Relaxed structures: Ag(111) on W2C(111) (ζ-Fe2N structure)

The metal film is strained to fit the substrate, and the learned potential PET-MAD placed it. DFT then relaxed the substrate's upper half and the film's two nearest planes, with the rest of the film rigid.

The substrate's slab alone (24 C and 48 W atoms), relaxed in r2SCAN+rVV10:
72
Lattice="-3.1639 6.9967 0 -10.8613 -6.9967 0 0 0 28.0972" pbc="T T F"
C -10.298 -2.426 5.5
C -6.449 4.571 5.5
W -10.526 -0.291 5.623
W -3.513 -0.291 5.623
C -11.822 1.266 5.622
C -4.809 1.266 5.622
W -8.219 -2.286 5.773
W -4.371 4.711 5.773
W -12.291 -2.539 6.158
W -5.278 -2.539 6.158
C -6.747 -0.995 6.308
C -8.292 2.38 6.342
C -1.279 2.38 6.342
C -2.898 6.001 6.308
W -10.042 -4.396 6.373
W -6.193 2.601 6.373
W -7.2 -4.628 6.717
W -3.351 2.369 6.717
W -8.231 0.372 6.924
W -1.218 0.372 6.924
W -12.348 0.063 7.44
W -5.336 0.063 7.44
W -10.055 -1.857 7.73
W -3.042 -1.857 7.73
W -7.23 -2.066 8.267
W -3.382 4.931 8.267
W -12.014 -3.974 8.517
W -8.165 3.022 8.517
C -7.083 -4.141 8.732
C -8.666 -0.592 8.719
C -1.654 -0.592 8.719
C -3.234 2.855 8.732
W -9.164 -4.27 8.983
W -5.315 2.727 8.983
W -10.079 0.824 9.302
W -3.067 0.824 9.302
C -10.584 -2.795 9.532
C -12.166 0.703 9.532
C -5.153 0.703 9.532
C -6.735 4.201 9.532
W -11.092 -6.428 9.735
W -7.244 0.569 9.735
W -12.039 -1.366 10.059
W -5.026 -1.366 10.059
W -9.095 -1.7 10.5
W -5.246 5.297 10.5
W -6.893 -3.449 10.734
W -3.044 3.548 10.734
W -11.124 -3.794 11.275
W -7.276 3.202 11.275
W -12.011 1.277 11.576
W -4.998 1.277 11.576
C -10.945 -5.904 11.739
C -7.097 1.093 11.739
W -9.223 0.987 11.976
W -2.211 0.987 11.976
W -6.933 -0.985 12.229
W -3.084 6.012 12.229
W -11.149 -1.236 12.556
W -4.136 -1.236 12.556
C -9.039 -0.969 12.636
C -2.026 -0.969 12.636
C -7.457 -4.593 12.687
C -3.608 2.404 12.687
W -8.89 -3.049 12.847
W -5.041 3.947 12.847
W -5.98 -3.304 13.254
W -2.131 3.693 13.254
C -10.898 -3.098 13.54
C -7.05 3.899 13.54
W -10.783 -5.102 13.556
W -6.934 1.895 13.556

The strained film alone (52 Ag atoms), relaxed in r2SCAN+rVV10:
52
Lattice="-3.1639 6.9967 0 -10.8613 -6.9967 0 0 0 28.0972" pbc="T T F"
Ag -11.657 -4.322 15.987
Ag -8.663 -3.784 15.987
Ag -5.67 -3.246 15.987
Ag -10.716 -1.631 15.987
Ag -7.722 -1.093 15.987
Ag -4.729 -0.555 15.987
Ag -1.736 -0.017 15.987
Ag -12.768 0.521 15.987
Ag -9.775 1.06 15.987
Ag -6.782 1.598 15.987
Ag -3.788 2.136 15.987
Ag -5.841 4.289 15.987
Ag -2.847 4.827 15.987
Ag -10.044 -4.797 18.278
Ag -7.051 -4.259 18.278
Ag -12.096 -2.644 18.278
Ag -9.103 -2.106 18.278
Ag -6.11 -1.568 18.278
Ag -3.117 -1.03 18.278
Ag -11.156 0.047 18.278
Ag -8.162 0.585 18.278
Ag -5.169 1.123 18.278
Ag -2.176 1.661 18.278
Ag -7.221 3.276 18.278
Ag -4.228 3.814 18.278
Ag -3.287 6.505 18.278
Ag -8.441 -5.284 20.557
Ag -10.494 -3.131 20.557
Ag -7.5 -2.593 20.557
Ag -4.507 -2.055 20.557
Ag -12.546 -0.978 20.557
Ag -9.553 -0.44 20.557
Ag -6.56 0.098 20.557
Ag -3.566 0.636 20.557
Ag -0.573 1.175 20.557
Ag -8.612 2.251 20.557
Ag -5.619 2.789 20.557
Ag -2.626 3.327 20.557
Ag -4.678 5.48 20.557
Ag -11.805 -4.207 22.91
Ag -8.812 -3.669 22.91
Ag -5.819 -3.131 22.91
Ag -10.864 -1.516 22.91
Ag -7.871 -0.978 22.91
Ag -4.878 -0.44 22.91
Ag -1.884 0.098 22.91
Ag -12.916 0.636 22.91
Ag -9.923 1.175 22.91
Ag -6.93 1.713 22.91
Ag -3.937 2.251 22.91
Ag -5.989 4.404 22.91
Ag -2.996 4.942 22.91
